Relaxed structures from a DFT study of interstitial O in a stack of amorphous HfO2 between TaN(001) electrodes

They can include metastable forms and reference structures, such as a clean host or a free molecule. Learned potentials proposed many of the starting structures, and made any amorphous part.

A periodic cell (Hf57N65O115Ta65, net moment 0.9 μB), relaxed in r2SCAN:
302
Lattice="11.2093 0 0 0 11.2093 0 0.0931 0.4669 27.5963" pbc="T T T"
Ta 7.056 1.59 0.027
Ta 8.606 4.004 -0.003
N 10.983 4.515 0.037
Ta 8.234 8.518 0.048
Ta 2.998 0.705 0.144
Ta 4.707 3.129 0.107
Ta 6.352 5.617 0.065
N 8.424 6.266 0.058
Ta 10.536 6.921 0.066
N 5.795 8.028 0.145
Ta 1.003 9.309 0.075
Ta 9.782 10.884 0.07
N 0.716 0.243 0.192
N 9.307 1.934 0.196
Ta 0.335 2.364 0.222
Ta 1.968 4.805 0.167
Ta 3.566 7.515 0.21
Ta 5.391 10.395 0.181
N 7.598 10.626 0.18
N 3.289 9.743 0.253
Ta 1.586 7.194 2.037
Ta 2.321 2.917 2.133
N 8.892 4.199 2.077
Ta 3.974 5.476 2.079
N 7.96 8.316 2.068
Ta 4.985 1.144 2.169
Ta 6.719 3.672 2.156
N 6.192 5.836 2.174
Ta 10.133 8.896 2.199
N 9.665 11.196 2.229
N 2.714 0.792 2.268
Ta 9.16 2.12 2.305
N 0.185 2.311 2.331
N 4.516 3.316 2.305
Ta 8.392 6.231 2.251
N 10.606 6.714 2.255
N 1.213 9.248 2.296
N 5.545 10.169 2.27
Ta 0.595 0.084 2.402
N 7.139 1.46 2.413
Ta 10.965 4.535 2.443
N 1.854 5.075 2.433
N 3.696 7.677 2.415
Ta 5.864 7.996 2.44
Ta 3.356 9.878 2.445
Ta 7.678 10.467 2.383
N 4.196 5.345 4.322
Ta 7.967 8.492 4.291
Ta 2.841 0.56 4.417
N 4.932 1.165 4.391
Ta 0.167 2.586 4.419
N 6.742 3.799 4.358
Ta 8.95 4.15 4.352
Ta 6.268 6.01 4.371
Ta 10.521 6.628 4.436
N 1.518 7.213 4.376
Ta 9.848 10.94 4.426
N 9.267 1.88 4.506
N 2.38 2.878 4.485
Ta 1.05 9.433 4.492
Ta 5.35 10.217 4.453
N 0.698 0.448 4.586
Ta 4.639 3.268 4.644
Ta 2.076 5.109 4.614
N 8.405 6.314 4.579
Ta 3.778 7.489 4.569
N 10.152 8.773 4.57
N 7.576 10.649 4.639
Ta 7.078 1.587 4.675
N 11.123 4.648 4.711
N 5.848 8.139 4.739
N 3.221 9.604 4.653
N 8.031 8.388 6.363
N 8.761 4.264 6.548
N 2.95 0.836 6.581
N 0.146 2.325 6.603
Ta 4.019 5.557 6.632
N 6.26 5.812 6.588
N 0.998 9.173 6.622
Ta 5.097 1.254 6.671
Ta 9.213 2.122 6.688
Ta 6.709 3.61 6.658
N 1.857 4.881 6.699
N 10.663 6.709 6.65
Ta 1.671 7.063 6.679
N 3.748 7.802 6.716
N 5.373 10.242 6.674
N 9.753 11.059 6.667
Ta 0.8 0.201 6.785
N 7.259 1.312 6.802
N 4.416 3.407 6.762
Ta 3.11 9.904 6.787
Ta 2.248 2.793 6.915
Ta 10.904 4.504 6.942
Ta 8.425 6.385 6.943
Ta 5.954 8.038 6.94
Ta 10.047 8.839 6.971
Ta 7.62 10.371 7.004
Ta 2.769 0.719 8.819
N 9.273 1.976 8.841
Ta 2.015 5.178 8.806
Ta 6.25 5.97 8.838
N 1.601 7.239 8.829
Ta 0.987 9.324 8.812
N 4.943 1.05 8.863
Ta 7.036 1.715 8.878
Ta 0.23 2.521 8.854
Ta 4.709 3.213 8.859
N 6.795 3.829 8.867
Ta 9.022 4.156 8.872
N 4.145 5.441 8.85
Ta 10.548 6.821 8.91
Ta 3.882 7.627 8.851
Ta 5.43 10.118 8.873
Ta 9.813 11.054 8.868
N 0.648 0.346 9.01
N 3.203 9.743 9.001
N 2.464 2.938 9.121
N 11.167 4.732 9.179
Ta 8.004 8.492 9.21
N 7.578 10.71 9.161
N 8.44 6.306 9.268
N 10.097 8.929 9.334
N 5.943 8.079 9.409
O 6.824 1.426 10.868
O 9.284 4.179 10.904
O 2.009 5.133 10.93
O 6.306 5.951 10.868
O 1.143 9.283 10.856
O 3.055 0.754 10.955
O 0.332 2.612 10.993
O 4.564 3.036 10.989
O 3.715 7.671 10.964
O 5.101 10.108 11.014
O 9.695 11.266 11.012
O 10.513 6.82 11.055
Hf 2.49 2.965 11.331
Hf 7.753 10.8 11.329
Hf 8.226 5.821 11.523
Hf 3.029 9.763 11.468
Hf 11.123 4.757 11.616
Hf 10.502 8.982 11.572
Hf 5.751 7.776 11.66
Hf 5.025 1.104 11.828
O 7.362 4.165 12.55
Hf 2.887 6.36 12.497
Hf 10.789 1.399 12.562
O 4.835 6.145 12.826
O 7.473 7.323 12.817
O 11.232 10.586 12.781
O 6.417 11.215 12.827
O 2.501 8.34 12.941
O 1.777 1.879 13.027
O 3.196 4.241 13.022
O 9.597 5.503 13.114
O 3.392 10.744 13.238
O 8.892 1.776 13.3
O 1.014 5.73 13.256
O 8.637 10.036 13.258
O 10.864 3.397 13.442
Hf 5.503 4.287 13.367
O 5.008 2.25 13.525
O 10.61 8.179 13.495
O 5.293 8.624 13.551
Hf 1.587 3.745 14.142
Hf 8.748 3.869 14.151
Hf 7.572 0.53 14.345
Hf 7.211 8.401 14.534
O 0.129 0.93 14.627
Hf 10.884 6.488 14.613
Hf 3.542 8.861 14.599
Hf 10.41 9.963 14.551
Hf 2.309 0.607 14.684
O 7.072 4.766 14.824
O 3.1 6.906 14.959
O 1.677 9.882 15.108
O 4.8 4.278 15.308
O 6.535 10.159 15.334
O 6.864 1.99 15.448
O 2.675 2.57 15.403
O 4.133 0.38 15.64
O 9.551 5.367 15.636
O 9.043 11.338 15.645
O 0.953 4.961 15.725
O 8.989 8.683 15.668
Hf 4.748 2.33 15.878
O 6.489 7.257 15.9
O 0.638 7.565 16.021
O 9.323 2.797 16.085
Hf 10.784 1.255 16.522
Hf 6.082 5.428 16.496
O 10.884 10.288 16.574
Hf 2.293 6.18 16.686
O 3.6 9.215 16.723
O 1.589 0.824 16.965
Hf 1.271 9.207 17.102
Hf 5.449 10.501 17.05
Hf 10.107 4.47 17.348
O 4.188 5.733 17.261
O 5.713 1.308 17.415
Hf 7.75 1.792 17.425
O 0.303 2.997 17.445
O 6.911 3.767 17.437
Hf 9.043 9.724 17.462
O 7.383 10.85 17.762
O 4.018 2.928 17.877
O 9.571 0.665 18.077
O 2.191 7.578 18.098
Hf 2.03 2.383 18.23
O 5.606 8.856 18.33
O 8.764 5.544 18.472
O 11.211 5.867 18.502
O 10.723 8.678 18.474
O 2.266 4.681 18.587
O 9.159 3.077 18.695
O 8.184 8.255 18.659
O 6.2 5.803 18.767
O 4.267 10.987 18.752
Hf 3.658 8.906 18.918
O 1.849 9.955 18.975
Hf 4.231 5.077 19.228
Hf 4.89 1.551 19.354
O 6.882 2.197 19.449
Hf 7.448 4.247 19.405
Hf 9.702 7.126 19.408
O 0.779 1.547 19.645
O 4.184 7.09 19.659
Hf 6.433 7.675 19.742
Hf 9.988 1.522 19.914
O 3.084 2.191 20.131
Hf 1.265 5.633 20.135
O 10.39 10.751 20.367
O 5.43 3.948 20.605
Hf 0.786 9.609 20.575
O 8.386 0.684 20.809
O 8.008 6.66 20.815
O 1.644 7.623 20.903
O 0.744 3.903 20.98
O 4.166 9.195 20.999
O 7.057 9.247 21.035
O 5.472 0.792 21.135
O 8.36 3.56 21.127
O 3.175 5.328 21.055
O 10.606 5.976 21.051
O 10.22 8.495 21.112
Hf 1.57 1.986 21.556
O 5.602 6.834 21.552
Hf 8.851 10.124 21.672
Hf 7.119 1.853 21.795
O 10.64 2.026 21.839
O 1.676 10.955 21.807
Hf 3.542 7.38 21.863
Hf 10.082 4.163 22.033
Hf 5.57 10.202 22.166
Hf 4.593 4.26 22.518
Hf 7.226 6.877 22.721
O 2.913 3.08 22.838
Hf 10.445 7.283 22.765
O 7.148 11.255 22.915
O 9.157 5.741 23.179
O 8.706 8.429 23.196
O 9.844 11.032 23.199
O 5.824 2.597 23.267
O 2.636 8.651 23.338
O 8.687 2.672 23.436
O 6.469 5.049 23.356
O 3.882 5.993 23.401
O 5.915 8.521 23.469
O 4.222 11.111 23.455
O 11.177 3.753 23.644
O 0.786 6.351 23.637
O 1.216 1.346 23.678
Hf 2.317 10.698 23.834
O 11.216 8.859 23.878
Hf 10.379 1.673 24.045
Hf 7.397 3.743 24.692
Hf 2.279 2.914 24.846
Hf 9.572 9.732 24.82
Hf 5.245 1.209 24.888
O 4.251 3.721 25.009
Hf 1.512 7.857 25.011
Hf 11.08 5.032 25.253
O 3.071 1.15 25.398
Hf 4.213 5.753 25.407
O 7.113 1.876 25.495
Hf 5.835 8.596 25.489
O 9.853 0.467 25.613
O 9.12 4.437 25.573
O 2.02 5.165 25.585
O 6.124 6.545 25.565
O 3.726 7.814 25.62
O 7.839 8.99 25.639
O 1.654 9.863 25.579
O 10.763 6.986 25.662
O 5.517 10.573 25.697
O 0.38 2.845 25.756
N 6.675 4.133 26.686
N 10.348 9.369 26.733
N 5.043 1.626 26.924
N 1.605 7.512 27.344
N 2.607 3.226 27.419
N 4.226 5.768 27.514

A periodic cell (Hf57N65O115Ta65, net moment 0.9 μB), relaxed in r2SCAN:
302
Lattice="11.2093 0 0 0 11.2093 0 0.0931 0.4669 27.5963" pbc="T T T"
Ta 7.059 1.604 0.027
Ta 8.611 4.019 -0.001
N 10.986 4.532 0.048
Ta 8.238 8.531 0.045
Ta 3.002 0.723 0.143
Ta 4.714 3.138 0.118
Ta 6.356 5.63 0.074
N 8.43 6.281 0.065
Ta 10.543 6.93 0.066
Ta 1 9.33 0.071
Ta 9.782 10.898 0.06
N 0.72 0.26 0.186
N 9.31 1.948 0.196
Ta 0.338 2.383 0.22
Ta 1.966 4.819 0.17
Ta 3.572 7.528 0.214
N 5.801 8.044 0.153
Ta 5.393 10.412 0.18
N 7.602 10.638 0.181
N 3.295 9.757 0.253
Ta 1.597 7.204 2.049
Ta 2.321 2.934 2.142
N 8.893 4.214 2.083
Ta 3.975 5.49 2.09
N 7.967 8.333 2.07
Ta 4.987 1.154 2.177
Ta 6.723 3.687 2.162
N 6.195 5.853 2.188
Ta 10.137 8.91 2.189
N 9.667 11.207 2.226
N 2.714 0.806 2.268
Ta 9.16 2.135 2.307
N 0.185 2.327 2.33
N 4.517 3.329 2.314
Ta 8.394 6.248 2.258
N 10.61 6.729 2.254
N 1.218 9.264 2.283
N 5.547 10.185 2.268
Ta 0.593 0.098 2.394
N 7.14 1.475 2.421
Ta 10.965 4.551 2.449
N 1.853 5.087 2.438
N 3.701 7.692 2.419
Ta 5.864 8.017 2.444
Ta 3.357 9.894 2.446
Ta 7.679 10.484 2.385
N 4.187 5.358 4.331
Ta 7.95 8.502 4.293
Ta 2.836 0.58 4.423
N 4.932 1.172 4.408
Ta 0.165 2.604 4.419
N 6.741 3.825 4.364
Ta 8.947 4.164 4.359
Ta 6.258 6.027 4.385
Ta 10.513 6.643 4.43
N 1.513 7.234 4.374
Ta 9.838 10.957 4.426
N 9.262 1.899 4.508
N 2.375 2.895 4.498
N 10.137 8.789 4.547
Ta 1.044 9.448 4.482
Ta 5.345 10.227 4.452
N 0.69 0.466 4.578
Ta 2.063 5.128 4.623
N 8.396 6.326 4.586
Ta 3.777 7.505 4.572
N 3.212 9.62 4.647
N 7.564 10.666 4.642
Ta 7.072 1.611 4.681
Ta 4.642 3.281 4.65
N 11.113 4.664 4.727
N 5.836 8.155 4.753
N 8.01 8.405 6.364
N 2.936 0.859 6.582
N 0.138 2.359 6.608
N 8.767 4.279 6.574
Ta 4.004 5.586 6.638
N 6.253 5.824 6.605
N 10.651 6.736 6.648
N 0.979 9.192 6.601
Ta 5.075 1.277 6.695
Ta 9.188 2.13 6.69
Ta 6.712 3.626 6.662
N 1.855 4.906 6.717
Ta 1.657 7.08 6.677
N 3.724 7.823 6.726
N 5.354 10.265 6.679
N 9.739 11.08 6.651
Ta 0.792 0.224 6.776
N 7.235 1.325 6.812
N 4.41 3.435 6.764
Ta 3.093 9.927 6.777
Ta 2.25 2.822 6.935
Ta 5.932 8.052 6.943
Ta 10.906 4.539 6.963
Ta 8.414 6.407 6.952
Ta 10.029 8.864 6.954
Ta 7.601 10.39 7
Ta 2.756 0.781 8.825
N 9.267 1.999 8.842
Ta 4.687 3.244 8.842
Ta 1.966 5.179 8.843
Ta 6.239 5.969 8.845
N 1.582 7.261 8.817
Ta 0.973 9.358 8.785
Ta 9.801 11.065 8.846
N 4.93 1.068 8.888
Ta 7.015 1.73 8.892
Ta 0.226 2.558 8.863
N 6.788 3.835 8.865
Ta 9.013 4.178 8.908
N 4.116 5.465 8.86
Ta 10.534 6.83 8.903
Ta 3.872 7.645 8.866
Ta 5.422 10.118 8.88
N 0.636 0.384 8.995
N 3.187 9.78 8.983
N 2.472 2.986 9.166
N 11.121 4.752 9.226
N 8.427 6.321 9.248
Ta 7.99 8.509 9.207
N 7.57 10.731 9.152
N 10.088 8.931 9.289
N 5.938 8.067 9.464
O 1.11 9.301 10.813
O 3.027 0.815 10.948
O 6.812 1.435 10.889
O 6.367 5.842 10.894
O 0.332 2.655 10.971
O 9.197 4.193 10.979
O 1.953 5.183 10.983
O 3.661 7.728 10.963
O 5.078 10.159 10.999
O 9.708 11.26 10.984
O 4.594 3.121 11.129
O 10.415 6.835 11.06
Hf 7.753 10.802 11.314
Hf 2.45 3.029 11.404
Hf 2.985 9.812 11.405
Hf 8.309 5.948 11.502
Hf 10.456 9.08 11.533
Hf 5.697 7.707 11.643
Hf 11.103 4.795 11.679
Hf 5.001 1.04 11.842
Hf 10.81 1.417 12.511
Hf 2.807 6.47 12.61
O 4.766 6.119 12.693
O 0.114 10.652 12.734
O 7.465 7.341 12.769
O 6.443 11.177 12.845
O 2.483 8.49 12.914
O 1.714 1.931 13.031
Hf 5.337 4.172 12.999
O 7.325 4.302 13.045
O 3.09 4.282 13.106
O 9.566 5.587 13.181
O 8.726 9.985 13.16
O 3.424 10.824 13.178
O 8.92 1.724 13.298
O 10.807 3.386 13.324
O 0.952 5.796 13.4
O 10.78 8.248 13.367
O 4.995 2.17 13.518
O 5.33 8.644 13.491
Hf 8.932 3.811 14.242
Hf 7.652 0.481 14.326
Hf 1.475 3.837 14.306
Hf 7.238 8.38 14.463
Hf 3.589 9.053 14.52
Hf 10.579 9.989 14.504
O 0.117 0.952 14.635
Hf 10.635 6.683 14.637
Hf 2.307 0.668 14.673
O 3.275 7.014 14.693
O 5.383 4.245 15.11
O 1.65 9.898 15.098
O 2.884 2.523 15.215
O 6.628 10.078 15.349
O 10.72 4.776 15.397
O 6.923 1.896 15.451
O 9.221 8.383 15.506
O 9.09 11.102 15.599
O 4.174 11.425 15.593
Hf 4.832 2.317 15.805
O 8.305 5.029 15.788
O 6.524 7.196 15.778
O 0.782 7.414 15.931
O 1.965 4.688 16.002
O 9.294 2.594 16.109
Hf 6.358 5.377 16.526
Hf 2.691 6.348 16.484
Hf 10.829 1.202 16.57
O 10.957 10.246 16.591
O 3.512 8.989 16.685
O 1.647 0.982 16.867
Hf 5.471 10.421 17.034
Hf 1.243 9.027 17.101
O 4.399 5.659 17.238
Hf 9.922 4.393 17.271
O 5.704 1.211 17.383
Hf 9.072 9.632 17.368
Hf 7.739 1.688 17.469
O 0.209 3.009 17.458
O 6.816 3.61 17.519
O 7.4 10.766 17.748
O 4.029 2.854 17.79
O 9.576 0.559 18.075
Hf 2.025 2.542 18.208
O 2.176 7.418 18.184
O 10.665 8.54 18.33
O 5.58 8.774 18.284
O 8.685 5.479 18.5
O 11.11 5.744 18.502
O 8.166 8.2 18.595
O 9.086 2.974 18.703
O 2.341 4.594 18.713
O 4.24 10.885 18.7
O 6.261 5.775 18.81
Hf 3.634 8.832 18.917
O 1.801 9.865 18.944
Hf 4.275 5.061 19.239
Hf 4.833 1.463 19.297
Hf 7.405 4.151 19.445
Hf 9.67 7.047 19.39
O 6.82 2.094 19.509
O 0.81 1.552 19.603
O 4.24 7.058 19.665
Hf 6.444 7.658 19.743
Hf 10.032 1.477 19.893
Hf 1.268 5.667 20.045
O 3.1 2.195 20.093
O 10.439 10.72 20.354
O 5.457 3.957 20.626
Hf 0.847 9.611 20.631
O 8.429 0.675 20.824
O 8.039 6.706 20.848
O 1.667 7.626 20.909
O 0.765 3.919 20.957
O 10.621 5.971 21.048
O 4.155 9.172 20.983
O 7.062 9.266 21
O 5.407 0.742 21.117
O 3.21 5.348 21.085
O 10.257 8.486 21.076
O 8.351 3.544 21.151
Hf 1.588 2.025 21.523
O 5.625 6.841 21.574
Hf 8.874 10.098 21.644
Hf 7.066 1.799 21.745
O 10.663 2.022 21.815
O 1.724 10.977 21.811
Hf 3.55 7.355 21.873
Hf 10.107 4.149 22.015
Hf 5.562 10.174 22.157
Hf 4.6 4.275 22.532
Hf 7.245 6.875 22.738
Hf 10.464 7.276 22.737
O 2.928 3.083 22.817
O 7.122 11.251 22.896
O 9.197 5.733 23.191
O 8.728 8.433 23.18
O 9.841 11.026 23.185
O 5.845 2.594 23.258
O 2.644 8.661 23.341
O 6.485 5.053 23.377
O 3.9 6.009 23.427
O 8.739 2.693 23.461
O 5.939 8.52 23.478
O 4.241 11.1 23.471
O 11.226 3.757 23.625
O 0.802 6.363 23.637
O 1.231 1.356 23.667
Hf 2.334 10.717 23.845
O 11.23 8.863 23.86
Hf 10.394 1.662 24.027
Hf 7.422 3.735 24.681
Hf 2.275 2.929 24.819
Hf 9.585 9.727 24.806
Hf 5.254 1.217 24.879
O 4.245 3.734 24.976
Hf 1.523 7.862 25.001
Hf 11.08 5.044 25.227
O 3.074 1.167 25.391
Hf 4.228 5.756 25.422
O 7.121 1.878 25.498
Hf 5.841 8.607 25.492
O 9.867 0.467 25.602
O 9.127 4.462 25.584
O 2.022 5.184 25.594
O 6.133 6.561 25.584
O 3.734 7.822 25.629
O 7.85 8.995 25.634
O 1.656 9.87 25.582
O 10.781 6.999 25.665
O 5.531 10.586 25.705
O 0.386 2.868 25.756
N 6.679 4.145 26.684
N 10.35 9.377 26.73
N 5.045 1.642 26.919
N 2.616 3.244 27.433
N 1.61 7.533 27.36
N 4.231 5.78 27.529

A periodic cell (Hf57N65O114Ta65), relaxed in r2SCAN:
301
Lattice="11.2093 0 0 0 11.2093 0 0.0931 0.4669 27.5963" pbc="T T T"
Ta 7.061 1.588 0.024
N 10.99 4.514 0.041
Ta 8.239 8.516 0.048
Ta 3.007 0.707 0.141
Ta 4.713 3.125 0.112
Ta 6.354 5.617 0.066
N 8.43 6.264 0.063
Ta 10.544 6.919 0.069
N 5.801 8.026 0.145
Ta 1.007 9.31 0.072
Ta 9.787 10.883 0.067
N 0.723 0.243 0.193
N 9.314 1.934 0.197
Ta 0.343 2.363 0.225
Ta 1.976 4.809 0.17
Ta 3.576 7.511 0.211
Ta 5.396 10.394 0.178
N 7.604 10.624 0.18
N 3.296 9.742 0.254
Ta 1.592 7.193 2.042
Ta 2.326 2.917 2.138
N 8.898 4.197 2.076
Ta 3.98 5.475 2.081
N 7.966 8.315 2.07
Ta 4.991 1.141 2.171
Ta 6.724 3.672 2.158
N 6.197 5.836 2.177
Ta 10.139 8.896 2.197
N 9.672 11.193 2.23
N 2.721 0.791 2.268
Ta 9.165 2.119 2.306
N 0.19 2.31 2.336
N 4.521 3.316 2.306
Ta 8.397 6.23 2.255
N 10.611 6.713 2.259
N 1.218 9.248 2.293
N 5.548 10.168 2.27
Ta 0.602 0.083 2.404
N 7.144 1.46 2.416
Ta 10.97 4.534 2.446
N 1.86 5.075 2.439
N 3.702 7.675 2.418
Ta 5.87 7.995 2.442
Ta 3.359 9.877 2.447
Ta 7.681 10.467 2.385
N 4.199 5.346 4.325
Ta 7.968 8.492 4.295
Ta 2.842 0.56 4.421
N 4.934 1.167 4.393
Ta 0.171 2.587 4.423
N 6.743 3.799 4.365
Ta 8.952 4.152 4.354
Ta 6.272 6.011 4.376
Ta 10.524 6.628 4.44
N 1.522 7.215 4.377
Ta 9.851 10.941 4.43
N 9.27 1.882 4.509
N 2.384 2.878 4.489
Ta 1.055 9.432 4.494
Ta 5.356 10.22 4.458
N 0.699 0.448 4.59
Ta 2.079 5.113 4.625
N 8.407 6.314 4.585
Ta 3.781 7.49 4.574
N 10.155 8.774 4.567
N 7.58 10.65 4.642
Ta 7.079 1.587 4.679
Ta 4.638 3.268 4.651
N 11.126 4.649 4.715
N 5.85 8.142 4.743
N 3.226 9.604 4.654
N 8.034 8.388 6.367
N 2.955 0.836 6.586
N 0.151 2.33 6.611
N 8.762 4.266 6.555
Ta 4.022 5.558 6.638
N 6.261 5.814 6.594
N 0.998 9.177 6.625
Ta 5.102 1.255 6.673
Ta 9.217 2.126 6.693
Ta 6.711 3.611 6.668
N 1.857 4.883 6.711
N 10.664 6.713 6.661
Ta 1.675 7.065 6.68
N 3.753 7.803 6.722
N 5.375 10.242 6.681
N 9.757 11.06 6.67
Ta 0.802 0.206 6.79
N 7.264 1.315 6.805
N 4.421 3.407 6.775
Ta 3.11 9.906 6.787
Ta 2.256 2.794 6.922
Ta 5.957 8.039 6.948
Ta 10.903 4.509 6.951
Ta 8.426 6.384 6.951
Ta 10.049 8.841 6.98
Ta 7.625 10.374 7.008
Ta 2.771 0.725 8.828
N 9.274 1.978 8.843
Ta 2.015 5.175 8.823
Ta 6.257 5.971 8.848
N 1.601 7.239 8.827
Ta 0.988 9.327 8.818
N 4.943 1.057 8.867
Ta 7.039 1.718 8.883
Ta 0.233 2.521 8.867
Ta 4.703 3.219 8.88
N 6.795 3.831 8.876
Ta 9.023 4.16 8.892
N 4.147 5.444 8.857
Ta 10.549 6.815 8.929
Ta 3.881 7.628 8.859
Ta 5.428 10.121 8.88
Ta 9.812 11.055 8.876
N 0.649 0.346 9.013
N 3.204 9.746 8.995
N 2.46 2.94 9.133
N 11.167 4.729 9.183
Ta 8.009 8.495 9.211
N 7.579 10.711 9.168
N 8.442 6.311 9.289
N 10.1 8.928 9.337
N 5.946 8.083 9.406
O 6.824 1.434 10.867
O 9.28 4.178 10.922
O 2.002 5.158 10.937
O 6.303 5.96 10.875
O 1.147 9.279 10.856
O 3.052 0.749 10.959
O 0.32 2.602 10.992
O 4.564 3.052 10.993
O 3.707 7.674 10.968
O 5.091 10.104 11.014
O 9.695 11.285 11.012
O 10.531 6.824 11.073
Hf 7.76 10.816 11.339
Hf 2.458 2.99 11.363
Hf 3.026 9.766 11.485
Hf 8.211 5.794 11.566
Hf 10.512 8.946 11.583
Hf 11.139 4.731 11.657
Hf 5.738 7.782 11.667
Hf 5.015 1.119 11.822
Hf 2.868 6.355 12.511
Hf 10.783 1.38 12.56
O 7.329 4.17 12.552
O 4.824 6.158 12.831
O 7.459 7.339 12.815
O 11.219 10.563 12.783
O 6.402 11.224 12.819
O 2.484 8.332 12.947
O 1.774 1.872 13.042
O 3.204 4.25 13.04
O 9.564 5.516 13.194
O 8.884 1.735 13.28
O 1.001 5.717 13.294
O 8.613 10.044 13.277
O 3.38 10.738 13.251
O 10.829 3.377 13.44
Hf 5.482 4.294 13.359
O 4.993 2.254 13.523
O 10.572 8.17 13.513
O 5.276 8.632 13.549
Hf 1.555 3.742 14.132
Hf 8.744 3.821 14.177
Hf 7.554 0.53 14.343
Hf 7.193 8.412 14.537
Hf 10.386 9.954 14.549
O 0.115 0.915 14.627
Hf 10.842 6.455 14.638
Hf 3.524 8.842 14.609
Hf 2.306 0.613 14.698
O 7.153 4.829 14.863
O 3.061 6.89 14.98
O 1.675 9.876 15.11
O 4.843 4.291 15.297
O 6.522 10.175 15.329
O 6.877 2.032 15.422
O 2.676 2.587 15.417
O 4.134 0.397 15.644
O 8.959 8.697 15.682
O 9.017 11.374 15.671
O 0.827 4.961 15.767
Hf 4.749 2.346 15.874
O 6.431 7.299 15.907
O 9.337 2.85 16.049
O 0.6 7.563 16.037
Hf 10.781 1.252 16.521
Hf 6.092 5.451 16.495
O 10.867 10.286 16.569
Hf 2.25 6.168 16.712
O 3.606 9.224 16.721
O 1.584 0.8 16.955
Hf 5.441 10.507 17.046
Hf 1.263 9.212 17.093
Hf 10.176 4.508 17.235
O 4.168 5.722 17.248
O 5.721 1.316 17.398
Hf 7.754 1.802 17.404
O 0.321 2.989 17.399
O 6.877 3.759 17.438
Hf 9.032 9.742 17.474
O 7.375 10.857 17.77
O 4.022 2.934 17.879
O 9.57 0.674 18.085
O 2.196 7.588 18.087
Hf 2.031 2.37 18.211
O 8.785 5.56 18.341
O 5.607 8.865 18.332
O 11.238 5.888 18.474
O 10.736 8.699 18.499
O 9.161 3.089 18.622
O 2.263 4.673 18.579
O 6.208 5.805 18.746
O 8.188 8.259 18.656
O 4.27 10.997 18.744
Hf 3.659 8.912 18.911
O 1.856 9.965 18.959
Hf 4.24 5.065 19.21
Hf 4.901 1.562 19.341
O 6.896 2.205 19.443
Hf 7.499 4.264 19.357
Hf 9.708 7.109 19.368
O 0.748 1.58 19.626
O 4.184 7.086 19.642
Hf 6.431 7.669 19.726
Hf 9.95 1.57 19.914
O 3.076 2.168 20.113
Hf 1.268 5.628 20.129
O 10.388 10.779 20.374
Hf 0.759 9.606 20.534
O 5.437 3.936 20.604
O 8.37 0.671 20.8
O 8.005 6.596 20.761
O 1.641 7.619 20.897
O 0.749 3.905 20.988
O 3.182 5.322 21.043
O 10.605 5.975 21.023
O 4.173 9.19 20.992
O 7.07 9.215 21.046
O 5.473 0.787 21.121
O 8.437 3.506 21.061
O 10.207 8.494 21.095
Hf 1.567 1.962 21.536
O 5.606 6.83 21.537
Hf 8.858 10.123 21.664
Hf 7.113 1.86 21.77
O 10.649 2.017 21.845
Hf 3.545 7.374 21.847
O 1.67 10.94 21.789
Hf 10.103 4.161 22.033
Hf 5.577 10.198 22.157
Hf 4.59 4.252 22.511
Hf 7.238 6.868 22.689
Hf 10.456 7.283 22.744
O 2.911 3.064 22.817
O 7.138 11.264 22.91
O 9.164 5.741 23.153
O 8.715 8.415 23.19
O 9.837 11.027 23.201
O 5.83 2.594 23.262
O 6.481 5.049 23.343
O 2.639 8.637 23.334
O 8.694 2.689 23.422
O 3.888 5.992 23.392
O 4.223 11.096 23.45
O 5.924 8.512 23.463
O 11.192 3.744 23.649
O 0.782 6.339 23.631
O 1.216 1.329 23.676
Hf 2.315 10.678 23.815
O 11.223 8.852 23.872
Hf 10.381 1.668 24.036
Hf 7.4 3.742 24.686
Hf 2.28 2.904 24.825
Hf 9.58 9.722 24.816
Hf 5.253 1.198 24.878
O 4.243 3.727 24.979
Hf 1.518 7.845 25.007
Hf 11.087 5.027 25.254
O 3.081 1.153 25.392
Hf 4.215 5.751 25.4
O 7.121 1.875 25.491
Hf 5.844 8.589 25.477
O 9.861 0.462 25.611
O 9.123 4.442 25.57
O 2.025 5.182 25.589
O 6.127 6.54 25.57
O 3.733 7.811 25.62
O 7.847 8.985 25.638
O 1.66 9.853 25.573
O 10.776 6.983 25.667
O 5.524 10.567 25.696
O 0.393 2.846 25.761
N 6.677 4.131 26.685
N 10.353 9.366 26.732
N 5.05 1.626 26.916
N 1.613 7.513 27.35
N 2.615 3.23 27.425
N 4.231 5.762 27.511
Ta 8.703 4.471 27.592
